Relaxed structures from a DFT study of Ni(iPr-amd)2 adsorbed on Al/Ni-terminated NiAl(110)

They can include metastable forms and reference structures, such as a clean host or a free molecule. Learned potentials proposed many of the starting structures, and made any amorphous part.

A slab (Al56C16H34N4Ni57), relaxed in rev-vdW-DF2 with the first 56 atoms held:
167
Lattice="14.112 0 0 -4.704 11.6418 0 0 0 25" pbc="T T F"
Ni 0 0 6
Ni 7.056 0 6
Al 4.704 0.832 6
Al 11.76 0.832 6
Ni 2.352 1.663 6
Ni 9.408 1.663 6
Al 0 2.495 6
Al 7.056 2.495 6
Ni 4.704 3.326 6
Ni 11.76 3.326 6
Al 2.352 4.158 6
Al 9.408 4.158 6
Ni 0 4.989 6
Ni 7.056 4.989 6
Al -2.352 5.821 6
Al 4.704 5.821 6
Ni 2.352 6.652 6
Ni 9.408 6.652 6
Al 0 7.484 6
Al 7.056 7.484 6
Ni -2.352 8.316 6
Ni 4.704 8.316 6
Al 2.352 9.147 6
Al 9.408 9.147 6
Ni 0 9.979 6
Ni 7.056 9.979 6
Al -2.352 10.81 6
Al 4.704 10.81 6
Ni 3.528 0 8.037
Ni 10.584 0 8.037
Al 1.176 0.832 8.037
Al 8.232 0.832 8.037
Ni 5.88 1.663 8.037
Ni 12.936 1.663 8.037
Al 3.528 2.495 8.037
Al 10.584 2.495 8.037
Ni 1.176 3.326 8.037
Ni 8.232 3.326 8.037
Al -1.176 4.158 8.037
Al 5.88 4.158 8.037
Ni 3.528 4.989 8.037
Ni 10.584 4.989 8.037
Al 1.176 5.821 8.037
Al 8.232 5.821 8.037
Ni -1.176 6.652 8.037
Ni 5.88 6.652 8.037
Al 3.528 7.484 8.037
Al 10.584 7.484 8.037
Ni 1.176 8.316 8.037
Ni 8.232 8.316 8.037
Al -1.176 9.147 8.037
Al 5.88 9.147 8.037
Ni -3.528 9.979 8.037
Ni 3.528 9.979 8.037
Al 1.176 10.81 8.037
Al 8.232 10.81 8.037
Ni -0.002 0.005 10.032
Ni 2.349 1.663 10.046
Ni 4.712 3.324 10.036
Ni 0.011 4.994 10.033
Ni 7.059 4.987 10.027
Ni 9.409 6.648 10.032
Ni 2.354 6.656 10.041
Ni -2.356 8.314 10.044
Ni 4.704 8.322 10.037
Ni -0.011 9.975 10.028
Ni 7.044 9.983 10.032
Ni 7.08 0.022 10.054
Al 4.703 0.83 10.064
Al 11.744 0.835 10.081
Ni 9.407 1.663 10.086
Al 0.001 2.499 10.064
Al 7.077 2.495 10.087
Ni 11.736 3.308 10.052
Al 9.403 4.137 10.081
Al 2.358 4.159 10.076
Al -2.349 5.816 10.063
Al 4.706 5.822 10.07
Al 0 7.485 10.069
Al 7.054 7.486 10.073
Al 9.405 9.146 10.071
Al 2.351 9.154 10.07
Al -2.358 10.809 10.076
Al 4.702 10.822 10.068
Ni 3.52 0.001 11.996
Ni 10.526 0.039 12.017
Ni 5.898 1.664 11.979
Ni 12.922 1.663 11.976
Ni 1.182 3.324 12.001
Ni 3.542 4.992 11.999
Ni 10.58 4.963 11.974
Ni 5.885 6.646 11.998
Ni -1.177 6.653 11.991
Ni 1.175 8.312 11.992
Ni 8.227 8.311 11.999
Ni -3.534 9.973 12.003
Ni 3.544 10.017 11.985
Ni 8.275 3.272 12.055
Al -1.165 4.153 12.113
Al 8.239 5.794 12.143
Al 1.165 10.81 12.104
Al 8.221 10.81 12.132
Al 1.164 0.831 12.191
Al 3.538 2.492 12.17
Al 5.908 4.146 12.157
Al 1.181 5.82 12.194
Al 3.534 7.491 12.168
Al 10.58 7.473 12.173
Al -1.176 9.147 12.193
Al 5.879 9.158 12.184
Al 8.179 0.819 12.698
Al 10.618 2.512 12.664
H 11.394 0.096 14.341
H 2.776 9.704 14.432
H -2.321 5.748 14.686
H 8.188 6.786 14.723
N 8.002 0.772 14.804
N 10.787 2.649 14.808
H 0.826 11.246 14.836
H 12.845 2.228 14.876
H 5.073 4.332 14.856
H 4.843 11.077 15.011
H -1.258 4.392 15.083
Ni 8.799 2.562 15.219
C 11.847 0.39 15.298
C 10.745 3.983 15.267
H 7.179 5.462 15.305
H 8.156 11.599 15.32
C 6.796 1.241 15.385
C 11.949 1.903 15.44
C 11.926 4.897 15.376
H 4.666 1.001 15.497
H 4.155 2.947 15.475
C 3.126 9.914 15.453
C 3.893 11.237 15.537
C 5.578 0.4 15.589
N 9.521 4.287 15.575
C 7.926 6.202 15.618
N 6.975 2.48 15.723
H 3.818 9.101 15.726
C 4.813 3.777 15.769
H 10.008 6.248 16.086
H 2.27 9.867 16.142
H 6.57 11.591 16.124
C 9.166 5.551 16.232
H 7.457 6.897 16.333
H 4.231 4.453 16.415
H -2.07 5.294 16.396
C 6.06 3.318 16.523
H 0.886 11.571 16.586
H 6.643 4.221 16.74
C 12.141 2.221 16.929
C 4.156 11.587 17.003
H 9.389 0.906 17.1
H 12.456 3.251 17.132
H 12.918 1.554 17.334
H 11.211 2.026 17.488
H 4.763 10.8 17.477
H 7.917 0.021 17.567
C 9.04 5.287 17.739
H 5.03 1.834 17.778
C 5.733 2.673 17.875
H 8.253 4.55 17.953
H 9.985 4.893 18.144
H 8.796 6.22 18.267
H 6.647 2.311 18.369
H 5.265 3.424 18.527

A slab (Al56C16H34N4Ni57), relaxed in rev-vdW-DF2 with the first 56 atoms held:
167
Lattice="14.112 0 0 -4.704 11.6418 0 0 0 25" pbc="T T F"
Ni 0 0 6
Ni 7.056 0 6
Al 4.704 0.832 6
Al 11.76 0.832 6
Ni 2.352 1.663 6
Ni 9.408 1.663 6
Al 0 2.495 6
Al 7.056 2.495 6
Ni 4.704 3.326 6
Ni 11.76 3.326 6
Al 2.352 4.158 6
Al 9.408 4.158 6
Ni 0 4.989 6
Ni 7.056 4.989 6
Al -2.352 5.821 6
Al 4.704 5.821 6
Ni 2.352 6.652 6
Ni 9.408 6.652 6
Al 0 7.484 6
Al 7.056 7.484 6
Ni -2.352 8.316 6
Ni 4.704 8.316 6
Al 2.352 9.147 6
Al 9.408 9.147 6
Ni 0 9.979 6
Ni 7.056 9.979 6
Al -2.352 10.81 6
Al 4.704 10.81 6
Ni 3.528 0 8.037
Ni 10.584 0 8.037
Al 1.176 0.832 8.037
Al 8.232 0.832 8.037
Ni 5.88 1.663 8.037
Ni 12.936 1.663 8.037
Al 3.528 2.495 8.037
Al 10.584 2.495 8.037
Ni 1.176 3.326 8.037
Ni 8.232 3.326 8.037
Al -1.176 4.158 8.037
Al 5.88 4.158 8.037
Ni 3.528 4.989 8.037
Ni 10.584 4.989 8.037
Al 1.176 5.821 8.037
Al 8.232 5.821 8.037
Ni -1.176 6.652 8.037
Ni 5.88 6.652 8.037
Al 3.528 7.484 8.037
Al 10.584 7.484 8.037
Ni 1.176 8.316 8.037
Ni 8.232 8.316 8.037
Al -1.176 9.147 8.037
Al 5.88 9.147 8.037
Ni -3.528 9.979 8.037
Ni 3.528 9.979 8.037
Al 1.176 10.81 8.037
Al 8.232 10.81 8.037
Ni 2.353 1.67 10.034
Ni 4.709 3.323 10.045
Ni 0.01 4.984 10.027
Ni 7.047 4.98 10.027
Ni 9.412 6.649 10.015
Ni 2.353 6.654 10.042
Ni -2.345 8.322 10.031
Ni 4.692 8.313 10.021
Ni -0.004 9.979 10.041
Ni 2.353 11.637 10.037
Al 4.704 0.831 10.075
Al 11.761 0.827 10.09
Ni 9.44 1.677 10.091
Al -0.014 2.481 10.094
Al 7.058 2.484 10.06
Ni 11.736 3.296 10.098
Al 2.36 4.161 10.064
Al 9.403 4.159 10.069
Al -2.341 5.819 10.053
Al 4.699 5.818 10.065
Al 0.003 7.482 10.072
Al 7.051 7.479 10.053
Al 2.344 9.144 10.064
Al 9.413 9.144 10.06
Ni 7.084 10 10.081
Al -2.351 10.82 10.059
Al 4.715 10.822 10.082
Ni 9.381 11.627 10.084
Ni 5.885 1.668 11.999
Ni 1.208 3.344 11.985
Ni 8.226 3.319 11.978
Ni 3.533 4.992 11.997
Ni 10.594 5.001 11.962
Ni 5.872 6.646 11.976
Ni -1.182 6.654 11.99
Ni 1.176 8.319 11.999
Ni 8.227 8.322 11.958
Ni -3.531 9.985 11.967
Ni 3.505 9.966 11.982
Ni -1.182 11.637 11.999
Ni 10.617 0.017 12.053
Al 1.181 0.844 12.144
Al 8.227 0.819 12.147
Ni 12.897 1.597 12.063
Al -1.146 4.156 12.121
Al 5.851 9.147 12.088
Al 3.538 2.49 12.191
Al 5.883 4.16 12.191
Al 1.176 5.831 12.186
Al 8.228 5.824 12.154
Al 3.526 7.482 12.199
Al 10.574 7.494 12.156
Al -1.177 9.145 12.178
Al 1.166 10.814 12.186
Al 10.576 2.53 12.497
Al 8.246 10.758 12.584
Ni 11.78 0.78 14.314
H 10.437 5.168 14.327
H 6.704 8.37 14.33
N 10.754 2.457 14.472
H 1.041 3.415 14.482
H -3.539 9.614 14.648
N 8.259 10.872 14.595
H 12.462 3.614 14.674
H 8.327 3.449 14.768
H 5.782 9.836 14.782
H 3.455 10.459 14.764
C 6.526 9.104 15.131
C 9.488 11.424 15.09
C 9.703 1.886 15.247
C 11.522 3.506 15.248
H -2.518 10.96 15.197
N 0.09 1.052 15.292
H 2.195 1.323 15.286
C 10.837 4.871 15.31
C -3.487 10.464 15.344
H 7.163 0.102 15.474
C 1.224 3.213 15.55
H 8.613 9.001 15.517
C 7.826 9.778 15.545
N 9.992 0.679 15.593
H 7.586 2.087 15.643
C 8.486 2.706 15.564
H 11.579 5.631 15.604
C 3.182 10.949 15.711
C 1.299 1.714 15.811
H 2.174 3.699 15.82
H 10.016 4.895 16.042
H 6.096 8.545 15.977
H 0.416 3.678 16.134
H 2.671 10.205 16.342
H -3.514 10.071 16.374
C 4.424 11.468 16.438
H 8.62 3.243 16.517
H 12.423 2.083 16.645
C 11.879 3.037 16.661
H 5.042 10.586 16.654
C 7.737 10.323 16.979
H 7.057 11.185 17.023
H 12.518 3.794 17.138
C 1.452 1.442 17.313
H 10.979 2.928 17.286
H 8.711 10.655 17.361
H 1.596 0.375 17.533
H 8.073 1.271 17.725
H 2.321 1.991 17.706
H 7.362 9.538 17.654
C 8.811 0.463 17.796
H 0.557 1.788 17.853
H 9.724 0.863 18.264
H 3.694 11.334 18.464

A slab (Al56C16H34N4Ni57), relaxed in rev-vdW-DF2 with the first 56 atoms held:
167
Lattice="14.112 0 0 -4.704 11.6418 0 0 0 25" pbc="T T F"
Ni 0 0 6
Ni 7.056 0 6
Al 4.704 0.832 6
Al 11.76 0.832 6
Ni 2.352 1.663 6
Ni 9.408 1.663 6
Al 0 2.495 6
Al 7.056 2.495 6
Ni 4.704 3.326 6
Ni 11.76 3.326 6
Al 2.352 4.158 6
Al 9.408 4.158 6
Ni 0 4.989 6
Ni 7.056 4.989 6
Al -2.352 5.821 6
Al 4.704 5.821 6
Ni 2.352 6.652 6
Ni 9.408 6.652 6
Al 0 7.484 6
Al 7.056 7.484 6
Ni -2.352 8.316 6
Ni 4.704 8.316 6
Al 2.352 9.147 6
Al 9.408 9.147 6
Ni 0 9.979 6
Ni 7.056 9.979 6
Al -2.352 10.81 6
Al 4.704 10.81 6
Ni 3.528 0 8.037
Ni 10.584 0 8.037
Al 1.176 0.832 8.037
Al 8.232 0.832 8.037
Ni 5.88 1.663 8.037
Ni 12.936 1.663 8.037
Al 3.528 2.495 8.037
Al 10.584 2.495 8.037
Ni 1.176 3.326 8.037
Ni 8.232 3.326 8.037
Al -1.176 4.158 8.037
Al 5.88 4.158 8.037
Ni 3.528 4.989 8.037
Ni 10.584 4.989 8.037
Al 1.176 5.821 8.037
Al 8.232 5.821 8.037
Ni -1.176 6.652 8.037
Ni 5.88 6.652 8.037
Al 3.528 7.484 8.037
Al 10.584 7.484 8.037
Ni 1.176 8.316 8.037
Ni 8.232 8.316 8.037
Al -1.176 9.147 8.037
Al 5.88 9.147 8.037
Ni -3.528 9.979 8.037
Ni 3.528 9.979 8.037
Al 1.176 10.81 8.037
Al 8.232 10.81 8.037
Ni 7.045 -0.001 10.035
Ni 9.412 1.663 10.034
Ni 4.681 3.306 10.05
Ni 11.769 3.326 10.041
Ni 0.003 4.979 10.033
Ni 7.067 4.993 10.031
Ni 2.359 6.651 10.03
Ni 9.412 6.654 10.046
Ni -2.353 8.32 10.033
Ni 4.7 8.31 10.05
Ni -0.002 9.981 10.029
Ni 7.045 9.972 10.028
Ni 0.028 0.019 10.055
Al 4.682 0.83 10.082
Al 11.765 0.83 10.069
Ni 2.353 1.663 10.086
Al 0.013 2.491 10.071
Al 7.055 2.496 10.062
Al 2.352 4.143 10.079
Al 9.417 4.16 10.073
Al -2.349 5.821 10.076
Al 4.708 5.816 10.064
Al 0.001 7.483 10.071
Al 7.055 7.482 10.075
Al 2.35 9.145 10.073
Al 9.405 9.151 10.063
Al -2.346 10.83 10.085
Al 4.697 10.807 10.072
Ni 5.854 1.663 11.971
Ni 12.973 1.67 11.984
Ni 1.204 3.264 12.018
Ni 8.235 3.326 11.988
Ni 3.524 4.969 11.979
Ni 10.593 4.992 12.006
Ni -1.171 6.656 12.001
Ni 5.875 6.655 12.001
Ni 1.171 8.324 11.999
Ni 8.235 8.312 11.995
Ni -3.522 9.999 11.978
Ni 3.514 9.973 12.002
Ni 5.874 11.64 11.99
Ni 3.491 0.057 12.054
Al 5.88 4.165 12.109
Al 1.178 5.817 12.137
Al -1.182 9.174 12.149
Al 8.225 10.804 12.102
Al 8.227 0.834 12.152
Al 10.589 2.494 12.166
Al -1.157 4.155 12.185
Al 8.232 5.819 12.193
Al 3.52 7.472 12.194
Al 10.588 7.495 12.179
Al 5.878 9.149 12.194
Al 1.15 10.821 12.166
Al 1.144 0.797 12.69
Al 3.563 2.513 12.679
H 1.529 4.029 14.355
H 12.393 1.028 14.455
H 6.904 2.562 14.543
N 1.025 0.635 14.792
N 3.735 2.602 14.816
H -1.229 8.202 14.763
H 2.342 11.175 14.804
H 4.022 4.683 14.89
H 8.422 10.437 14.928
H 0.264 2.529 15.028
H 6.036 3.988 15.12
H 9.51 9.061 15.113
Ni 2.979 0.78 15.249
C 4.976 2.125 15.316
C 6.231 2.931 15.339
C 1.958 4.356 15.313
H 1.89 5.456 15.336
C -3.644 10.966 15.322
H -0.09 9.413 15.355
C 12.721 1.278 15.475
C 0.111 1.57 15.541
C 3.416 3.946 15.455
C 9.283 10.068 15.493
N -2.42 10.69 15.65
N 4.812 0.903 15.714
C -0.888 8.727 15.668
H 7.748 0.81 15.828
H 12.184 2.196 15.767
C 2.435 11.538 15.838
H 1.35 3.964 16.139
H 12.41 0.479 16.162
H 6.759 2.853 16.299
H -0.459 7.971 16.343
H -2.92 8.778 16.314
C -2.048 9.451 16.348
H 2.987 10.772 16.405
C 5.769 0.092 16.487
H 0.602 10.742 16.544
H 8.998 9.985 16.557
C 3.786 4.019 16.942
C 0.542 1.68 17.006
H 1.623 1.869 17.097
H 4.862 3.947 17.142
H 3.441 4.984 17.343
H -0.003 2.498 17.502
H 3.277 3.221 17.507
H 0.316 0.75 17.552
C -1.789 9.779 17.823
C 5.872 0.629 17.921
H -0.947 10.472 17.94
H 6.405 1.59 17.959
H -2.675 10.243 18.281
H 4.875 0.776 18.361
H -1.557 8.856 18.374
H 1.723 11.555 18.544
